Relaxed structures from a DFT study of CHF3 adsorbed on α-cristobalite SiO2(101) with 4.9 single silanols per nm²

They can include metastable forms and reference structures, such as a clean host or a free molecule. Learned potentials proposed many of the starting structures, and made any amorphous part.

A slab (CF3H17O64Si32), relaxed in r2SCAN+rVV10 with the first 40 atoms held:
117
Lattice="12.8567 0 0 -2.0524 12.6918 0 0 0 25" pbc="T T F"
H 7.08 2.814 5
H 3.353 5.987 5
H -0.375 9.16 5
H 8.755 12.333 5
H 1.73 0.184 5.474
H 10.859 3.357 5.474
H 7.132 6.53 5.474
H 3.405 9.703 5.474
O 5.86 1.102 6.332
O 2.133 4.275 6.332
O 11.262 7.448 6.332
O 7.535 10.621 6.332
Si 6.589 2.542 6.355
Si 2.862 5.715 6.355
Si -0.866 8.888 6.355
Si 8.264 12.061 6.355
Si 2.254 0.294 6.843
O 9.267 0.518 6.773
Si 11.383 3.467 6.843
O 5.539 3.691 6.773
Si 7.656 6.64 6.843
O 1.812 6.864 6.773
Si 3.929 9.813 6.843
O 10.941 10.037 6.773
O 0 2.816 6.898
O 9.129 5.989 6.898
O 5.402 9.162 6.898
O 1.675 12.335 6.898
Si 5.232 0.017 7.345
O 2.383 1.84 7.29
Si 1.505 3.19 7.345
O 11.512 5.013 7.29
Si 10.634 6.363 7.345
O 7.785 8.186 7.29
Si 6.907 9.536 7.345
O 4.058 11.358 7.29
O 7.806 2.577 7.414
O 4.078 5.75 7.414
O 0.351 8.923 7.414
O 9.48 12.096 7.414
Si 10.775 11.237 7.85
Si 9.108 1.72 7.851
O 10.408 2.677 7.862
Si 5.378 4.891 7.852
O 6.679 5.848 7.863
Si 1.649 8.066 7.851
O 2.954 9.019 7.866
O -0.773 12.187 7.865
O 5.26 0.628 8.838
O 1.539 3.834 8.822
O 10.671 7.012 8.819
O 6.906 10.172 8.828
O 5.191 4.306 9.347
O 10.538 10.663 9.339
O 8.938 1.152 9.352
O 1.448 7.507 9.356
O 0.137 2.124 10.229
O 9.206 5.344 10.209
Si 4.622 0.391 10.298
Si 0.885 3.56 10.266
Si 9.998 6.755 10.257
O 5.472 8.534 10.292
Si 6.265 9.949 10.291
O 1.769 11.672 10.299
O 3.604 1.606 10.62
O -0.157 4.746 10.611
O 8.982 7.957 10.599
O 5.263 11.161 10.65
Si 9.432 1.378 10.879
Si 5.68 4.52 10.877
Si 1.921 7.68 10.892
Si 11.054 10.835 10.862
O -0.334 10.182 11.006
O 10.901 0.758 11.119
O 7.156 3.916 11.114
O 3.397 7.072 11.12
O 9.557 2.947 11.245
O 5.787 6.089 11.237
O 2.024 9.233 11.345
O -1.651 12.392 11.268
O 5.775 0.412 11.427
Si 12.453 1.097 11.37
O 2.048 3.597 11.39
Si 8.699 4.308 11.355
O 11.16 6.75 11.384
Si 4.943 7.455 11.381
O 7.45 9.951 11.389
Si 1.178 10.613 11.368
O 8.377 0.627 11.834
Si 3.37 2.738 11.755
O 4.638 3.738 11.837
Si -0.388 5.874 11.75
O 0.891 6.865 11.839
Si 8.751 9.07 11.756
O 10.033 10.055 11.844
Si 5.08 12.294 11.806
O -0.17 1.79 12.827
O 8.909 5.013 12.811
O 1.316 11.357 12.812
O 5.071 8.066 12.883
H 0.735 1.747 13.167
O 3.018 2.032 13.18
H 9.8 4.948 13.18
O -0.735 5.162 13.172
H 5.958 8.252 13.216
O 8.407 8.339 13.167
H -0.39 4.274 13.318
H 8.699 7.427 13.279
O 4.995 11.658 13.285
H 3.473 1.208 13.385
H 4.351 10.969 13.465
H 1.115 10.83 13.591
H 2.893 7.903 13.895
F 1.182 8.843 14.41
C 2.474 8.543 14.67
F 3.144 9.712 14.73
F 2.532 7.972 15.867

A slab (CF3H17O64Si32), relaxed in r2SCAN+rVV10 with the first 40 atoms held:
117
Lattice="12.8567 0 0 -2.0524 12.6918 0 0 0 25" pbc="T T F"
H 7.08 2.814 5
H 3.353 5.987 5
H -0.375 9.16 5
H 8.755 12.333 5
H 1.73 0.184 5.474
H 10.859 3.357 5.474
H 7.132 6.53 5.474
H 3.405 9.703 5.474
O 5.86 1.102 6.332
O 2.133 4.275 6.332
O 11.262 7.448 6.332
O 7.535 10.621 6.332
Si 6.589 2.542 6.355
Si 2.862 5.715 6.355
Si -0.866 8.888 6.355
Si 8.264 12.061 6.355
Si 2.254 0.294 6.843
O 9.267 0.518 6.773
Si 11.383 3.467 6.843
O 5.539 3.691 6.773
Si 7.656 6.64 6.843
O 1.812 6.864 6.773
Si 3.929 9.813 6.843
O 10.941 10.037 6.773
O 0 2.816 6.898
O 9.129 5.989 6.898
O 5.402 9.162 6.898
O 1.675 12.335 6.898
Si 5.232 0.017 7.345
O 2.383 1.84 7.29
Si 1.505 3.19 7.345
O 11.512 5.013 7.29
Si 10.634 6.363 7.345
O 7.785 8.186 7.29
Si 6.907 9.536 7.345
O 4.058 11.358 7.29
O 7.806 2.577 7.414
O 4.078 5.75 7.414
O 0.351 8.923 7.414
O 9.48 12.096 7.414
Si 1.652 8.066 7.849
Si 9.105 1.718 7.853
O 10.407 2.675 7.863
Si 5.378 4.891 7.851
O 6.679 5.849 7.864
O 2.953 9.021 7.863
Si 10.78 11.237 7.852
O -0.776 12.194 7.862
O 5.258 0.664 8.82
O 1.5 3.829 8.829
O 10.647 7.01 8.82
O 6.924 10.183 8.822
O 8.916 1.14 9.349
O 5.192 4.311 9.348
O 1.473 7.491 9.349
O 10.596 10.646 9.344
O 1.718 11.729 10.241
Si 4.574 0.442 10.258
O 0.054 2.21 10.303
Si 0.842 3.622 10.287
O 9.181 5.369 10.253
Si 9.97 6.783 10.262
O 5.457 8.552 10.257
Si 6.252 9.965 10.267
O 3.573 1.669 10.573
O -0.153 4.848 10.629
O 8.957 7.999 10.587
O 5.241 11.179 10.595
Si 9.393 1.363 10.883
Si 5.67 4.537 10.88
Si 1.946 7.734 10.878
Si 11.068 10.879 10.878
O 10.856 0.739 11.134
O 7.135 3.926 11.142
O -0.318 10.269 11.141
O 9.517 2.933 11.234
O 5.786 6.11 11.227
O 3.41 7.109 11.156
O 2.074 9.303 11.224
O -1.668 12.45 11.214
O 5.728 0.461 11.392
Si 12.399 1.124 11.402
O 2.026 3.653 11.395
Si 8.684 4.306 11.381
O 11.133 6.816 11.385
Si 4.964 7.488 11.378
O 7.411 9.983 11.395
Si 1.224 10.669 11.372
Si 3.339 2.771 11.737
Si 8.734 9.117 11.741
Si 5.003 12.299 11.746
O 8.326 0.601 11.835
O 4.602 3.783 11.838
Si -0.393 5.984 11.765
O 0.896 6.964 11.839
O 10.01 10.106 11.83
O 1.458 11.334 12.84
O -0.267 1.72 12.895
O 8.913 4.966 12.85
O 5.186 8.118 12.861
O 2.997 2.044 13.149
H 3.042 5.668 13.097
H 0.636 1.79 13.229
H 9.798 4.873 13.226
O -0.744 5.34 13.21
H 6.089 8.079 13.206
O 8.377 8.397 13.157
H 2.358 11.277 13.187
O 4.643 11.585 13.164
H 3.397 1.187 13.331
H 8.831 7.578 13.378
H 5.114 10.782 13.406
H -0.043 4.925 13.721
C 2.85 5.656 14.169
F 1.859 4.768 14.45
F 2.454 6.853 14.603
F 3.929 5.284 14.856

A slab (CF3H17O64Si32), relaxed in r2SCAN+rVV10 with the first 40 atoms held:
117
Lattice="12.8567 0 0 -2.0524 12.6918 0 0 0 25" pbc="T T F"
H 7.08 2.814 5
H 3.353 5.987 5
H -0.375 9.16 5
H 8.755 12.333 5
H 1.73 0.184 5.474
H 10.859 3.357 5.474
H 7.132 6.53 5.474
H 3.405 9.703 5.474
O 5.86 1.102 6.332
O 2.133 4.275 6.332
O 11.262 7.448 6.332
O 7.535 10.621 6.332
Si 6.589 2.542 6.355
Si 2.862 5.715 6.355
Si -0.866 8.888 6.355
Si 8.264 12.061 6.355
Si 2.254 0.294 6.843
O 9.267 0.518 6.773
Si 11.383 3.467 6.843
O 5.539 3.691 6.773
Si 7.656 6.64 6.843
O 1.812 6.864 6.773
Si 3.929 9.813 6.843
O 10.941 10.037 6.773
O 0 2.816 6.898
O 9.129 5.989 6.898
O 5.402 9.162 6.898
O 1.675 12.335 6.898
Si 5.232 0.017 7.345
O 2.383 1.84 7.29
Si 1.505 3.19 7.345
O 11.512 5.013 7.29
Si 10.634 6.363 7.345
O 7.785 8.186 7.29
Si 6.907 9.536 7.345
O 4.058 11.358 7.29
O 7.806 2.577 7.414
O 4.078 5.75 7.414
O 0.351 8.923 7.414
O 9.48 12.096 7.414
Si 1.652 8.066 7.85
Si 9.105 1.718 7.853
O 10.407 2.675 7.864
Si 5.379 4.891 7.851
O 6.679 5.849 7.864
O 2.953 9.021 7.863
Si 10.78 11.237 7.852
O -0.776 12.194 7.863
O 5.257 0.662 8.821
O 1.5 3.829 8.829
O 10.648 7.01 8.82
O 6.923 10.182 8.823
O 8.915 1.139 9.349
O 5.193 4.311 9.349
O 1.473 7.49 9.35
O 10.596 10.647 9.345
O 9.18 5.367 10.249
O 1.716 11.726 10.241
Si 4.572 0.44 10.258
O 0.053 2.207 10.301
Si 0.84 3.62 10.286
Si 9.968 6.781 10.26
O 5.453 8.55 10.253
Si 6.249 9.963 10.267
O 3.571 1.667 10.572
O -0.157 4.844 10.628
O 8.955 7.997 10.584
O 5.24 11.178 10.595
Si 9.391 1.361 10.883
Si 5.668 4.538 10.881
Si 1.943 7.732 10.88
Si 11.066 10.878 10.879
O 10.854 0.739 11.135
O 7.134 3.928 11.146
O -0.321 10.268 11.143
O 9.514 2.932 11.234
O 5.783 6.11 11.23
O 3.407 7.107 11.16
O 2.071 9.301 11.227
O -1.67 12.448 11.219
O 5.726 0.459 11.393
Si 12.397 1.123 11.402
O 2.023 3.651 11.395
Si 8.684 4.306 11.379
O 11.129 6.813 11.385
Si 4.961 7.489 11.378
O 7.408 9.977 11.396
Si 1.222 10.668 11.374
Si 3.337 2.768 11.736
Si 8.732 9.113 11.741
Si 5.002 12.297 11.746
O 8.324 0.6 11.835
O 4.6 3.78 11.836
Si -0.396 5.98 11.764
O 0.893 6.96 11.838
O 10.007 10.104 11.829
O 8.919 4.97 12.847
O 1.457 11.333 12.841
O -0.27 1.723 12.894
O 5.186 8.125 12.858
O 2.995 2.043 13.149
H 3.042 5.64 13.07
H 0.633 1.791 13.228
H 9.808 4.882 13.215
O -0.751 5.336 13.208
H 6.09 8.084 13.2
O 8.378 8.391 13.156
H 2.36 11.282 13.184
O 4.641 11.583 13.164
H 3.403 1.192 13.336
H 8.829 7.567 13.369
H 5.107 10.777 13.402
H -0.053 4.908 13.713
C 2.854 5.629 14.143
F 1.859 4.748 14.429
F 2.468 6.829 14.579
F 3.934 5.251 14.825

A slab (CF3H17O64Si32), relaxed in r2SCAN+rVV10 with the first 40 atoms held:
117
Lattice="12.8567 0 0 -2.0524 12.6918 0 0 0 25" pbc="T T F"
H 7.08 2.814 5
H 3.353 5.987 5
H -0.375 9.16 5
H 8.755 12.333 5
H 1.73 0.184 5.474
H 10.859 3.357 5.474
H 7.132 6.53 5.474
H 3.405 9.703 5.474
O 5.86 1.102 6.332
O 2.133 4.275 6.332
O 11.262 7.448 6.332
O 7.535 10.621 6.332
Si 6.589 2.542 6.355
Si 2.862 5.715 6.355
Si -0.866 8.888 6.355
Si 8.264 12.061 6.355
Si 2.254 0.294 6.843
O 9.267 0.518 6.773
Si 11.383 3.467 6.843
O 5.539 3.691 6.773
Si 7.656 6.64 6.843
O 1.812 6.864 6.773
Si 3.929 9.813 6.843
O 10.941 10.037 6.773
O 0 2.816 6.898
O 9.129 5.989 6.898
O 5.402 9.162 6.898
O 1.675 12.335 6.898
Si 5.232 0.017 7.345
O 2.383 1.84 7.29
Si 1.505 3.19 7.345
O 11.512 5.013 7.29
Si 10.634 6.363 7.345
O 7.785 8.186 7.29
Si 6.907 9.536 7.345
O 4.058 11.358 7.29
O 7.806 2.577 7.414
O 4.078 5.75 7.414
O 0.351 8.923 7.414
O 9.48 12.096 7.414
Si 9.106 1.72 7.854
O 10.408 2.675 7.863
Si 5.377 4.891 7.852
O 6.679 5.848 7.863
Si 1.649 8.064 7.852
O 2.953 9.018 7.864
Si 10.781 11.238 7.853
O -0.775 12.195 7.863
O 5.249 0.66 8.822
O 1.527 3.834 8.822
O 10.664 7.011 8.819
O 6.907 10.164 8.835
O 5.188 4.309 9.347
O 1.438 7.483 9.344
O 8.923 1.158 9.358
O 10.598 10.666 9.354
O 0.074 2.168 10.237
O 9.187 5.348 10.211
O 1.749 11.686 10.247
Si 4.576 0.417 10.263
Si 0.853 3.589 10.261
Si 9.98 6.76 10.251
O 5.444 8.532 10.284
Si 6.247 9.938 10.289
O 3.554 1.624 10.593
O -0.171 4.793 10.591
O 8.962 7.969 10.581
O 5.261 11.166 10.643
Si 9.396 1.379 10.893
Si 5.657 4.528 10.883
Si 1.918 7.686 10.878
Si 11.07 10.878 10.89
O 10.863 0.766 11.15
O 7.132 3.925 11.135
O 3.383 7.054 11.1
O -0.316 10.273 11.147
O 5.773 6.096 11.246
O 2.05 9.251 11.248
O 9.517 2.947 11.265
O -1.677 12.443 11.27
O 5.738 0.454 11.386
Si 12.412 1.135 11.382
O 2.011 3.615 11.391
Si 8.675 4.32 11.362
O 11.13 6.774 11.388
Si 4.916 7.458 11.386
O 7.418 9.932 11.409
Si 1.236 10.637 11.381
Si 3.332 2.748 11.741
Si -0.404 5.911 11.742
Si 8.753 9.081 11.739
O 8.338 0.611 11.844
O 4.606 3.74 11.829
O 0.863 6.911 11.832
O 10.014 10.089 11.829
Si 5.014 12.307 11.77
O -0.208 1.826 12.841
O 8.901 5.041 12.811
O 1.476 11.306 12.847
O 5.059 8.082 12.876
H 0.699 1.785 13.175
O 2.977 2.03 13.16
H 9.802 4.984 13.161
O -0.759 5.183 13.155
H 8.699 7.393 13.204
H 5.945 8.175 13.241
O 8.487 8.334 13.166
H 2.38 11.254 13.187
O 4.636 11.658 13.209
H -0.388 4.308 13.312
H 3.396 1.185 13.352
H 5.236 11.033 13.628
F 7.996 11.355 14.063
F 6.484 9.987 14.806
C 7.694 10.544 15.081
H 8.44 9.761 15.195
F 7.557 11.275 16.185
